Relaxed surfaces of AuCuZnSiSe2TeS (P21)

Miller indices refer to the conventional cell with roughly a = 13.1 Å, b = 5.7 Å, c = 5.5 Å, beta = 114.3°. A slab's termination, or an adsorbate's site, needn't be the most stable one. Unless it was free, the lattice is the bulk crystal's, which may come from another functional.

A (100) slab with H added as an adsorbate (2 Au, 2 Cu, 1 H, 2 S, 4 Se, 2 Si, 2 Te and 2 Zn atoms, net moment 0.3 μB), relaxed in RPBE with the first 9 atoms held:
17
Lattice="5.5111 0 0 0 5.7696 0 0 0 23.5757" pbc="T T F"
Au 1.46 2.909 5.743
Se 5.432 1.052 5.961
S 2.839 4.703 6.194
Zn 4.059 2.746 7.406
Si 1.396 5.737 7.492
Se 2.641 1.315 8.963
Te 0.03 4.249 9.066
Cu 3.923 5.658 10.481
Cu 1.479 2.773 10.595
Te 5.389 1.361 12.001
Se 2.727 4.213 12.108
Si 3.976 2.832 13.564
Zn 1.283 5.612 13.74
S 2.697 1.596 14.792
Se 5.278 4.02 15.097
Au 4.712 0.887 15.97
H 0.46 0.614 16.908

A (100) slab with H added as an adsorbate (2 Au, 2 Cu, 1 H, 2 S, 4 Se, 2 Si, 2 Te and 2 Zn atoms), relaxed in RPBE with the first 9 atoms held:
17
Lattice="5.5111 0 0 0 5.7696 0 0 0 23.5757" pbc="T T F"
Au 1.46 2.909 5.743
Se 5.432 1.052 5.961
S 2.839 4.703 6.194
Zn 4.059 2.746 7.406
Si 1.396 5.737 7.492
Se 2.641 1.315 8.963
Te 0.03 4.249 9.066
Cu 3.923 5.658 10.481
Cu 1.479 2.773 10.595
Se 2.935 4.067 11.91
Te 0.103 1.146 12.16
Zn 1.861 5.367 13.666
H 3.691 3.059 14.089
Si 4.662 1.996 14.423
S 3.432 0.484 15.36
Au 5.219 4.744 15.488
Se 0.926 2.666 15.719

A (100) slab with H added as an adsorbate (2 Au, 2 Cu, 1 H, 2 S, 4 Se, 2 Si, 2 Te and 2 Zn atoms, net moment 0.6 μB), relaxed in RPBE with the first 9 atoms held:
17
Lattice="5.5111 0 0 0 5.7696 0 0 0 23.5757" pbc="T T F"
Au 1.46 2.909 5.743
Se 5.432 1.052 5.961
S 2.839 4.703 6.194
Zn 4.059 2.746 7.406
Si 1.396 5.737 7.492
Se 2.641 1.315 8.963
Te 0.03 4.249 9.066
Cu 3.923 5.658 10.481
Cu 1.479 2.773 10.595
Te 5.409 1.306 12.038
Se 2.684 4.242 12.112
Si 3.778 2.663 13.518
Zn 1.111 5.515 13.891
Se 5.246 3.734 15.017
Au 3.464 5.266 15.655
S 1.713 0.974 15.968
H 0.927 0.226 16.79

A (100) slab with H added as an adsorbate (2 Au, 2 Cu, 1 H, 2 S, 4 Se, 2 Si, 2 Te and 2 Zn atoms, net moment 0.9 μB), relaxed in RPBE with the first 9 atoms held:
17
Lattice="5.5111 0 0 0 5.7696 0 0 0 23.5757" pbc="T T F"
Au 1.46 2.909 5.743
Se 5.432 1.052 5.961
S 2.839 4.703 6.194
Zn 4.059 2.746 7.406
Si 1.396 5.737 7.492
Se 2.641 1.315 8.963
Te 0.03 4.249 9.066
Cu 3.923 5.658 10.481
Cu 1.479 2.773 10.595
Te 5.397 1.346 12.006
Se 2.756 4.187 12.103
Si 4.011 2.814 13.594
Zn 1.395 5.661 13.724
S 2.715 1.612 14.829
Se 5.397 4.031 15.019
Au 3.484 5.197 16.24
H 2.346 5.657 17.26

A (100) slab with H added as an adsorbate (2 Au, 2 Cu, 1 H, 2 S, 4 Se, 2 Si, 2 Te and 2 Zn atoms, net moment 0.3 μB), relaxed in RPBE with the first 9 atoms held:
17
Lattice="5.5111 0 0 0 5.7696 0 0 0 23.5757" pbc="T T F"
Au 1.46 2.909 5.743
Se 5.432 1.052 5.961
S 2.839 4.703 6.194
Zn 4.059 2.746 7.406
Si 1.396 5.737 7.492
Se 2.641 1.315 8.963
Te 0.03 4.249 9.066
Cu 3.923 5.658 10.481
Cu 1.479 2.773 10.595
Te 5.381 1.352 12.051
Se 2.747 4.217 12.066
Si 3.981 2.884 13.566
Zn 1.313 5.581 13.722
S 2.539 1.986 14.865
Se 5.377 3.999 15.149
Au 3.612 5.682 15.309
H 2.111 4.894 15.428

A (100) slab (2 Au, 2 Cu, 2 S, 4 Se, 2 Si, 2 Te and 2 Zn atoms), relaxed in RPBE with the first 9 atoms held:
16
Lattice="5.5111 0 0 0 5.7696 0 0 0 23.5757" pbc="T T F"
Au 1.46 2.909 5.743
Se 5.432 1.052 5.961
S 2.839 4.703 6.194
Zn 4.059 2.746 7.406
Si 1.396 5.737 7.492
Se 2.641 1.315 8.963
Te 0.03 4.249 9.066
Cu 3.923 5.658 10.481
Cu 1.479 2.773 10.595
Te 5.37 1.364 12.009
Se 2.761 4.2 12.111
Si 4 2.848 13.582
Zn 1.331 5.624 13.669
S 2.555 1.81 14.873
Se 5.476 3.931 15.112
Au 3.946 0.025 15.326
